Relaxed structures from a DFT study of the gas-phase insertion WF6 + SiCl2 → W(SiCl2F)F5

They can include metastable forms and fragments. Learned potentials proposed many of the starting structures.

A free molecule (2 Cl, 6 F, 1 Si and 1 W atoms, singlet), relaxed in ωB97X-D3(BJ):
10
pbc="F F F"
W -0.254 -0.733 0.776
F -0.296 -1.575 -0.878
F 0.755 -2.193 1.291
F 1.122 0.146 1.652
F -1.226 0.712 1.41
F -1.888 -1.559 1.034
F 0.632 2.445 -0.252
Si 0.349 1.05 -0.94
Cl -1.217 1.254 -2.196
Cl 2.023 0.453 -1.897
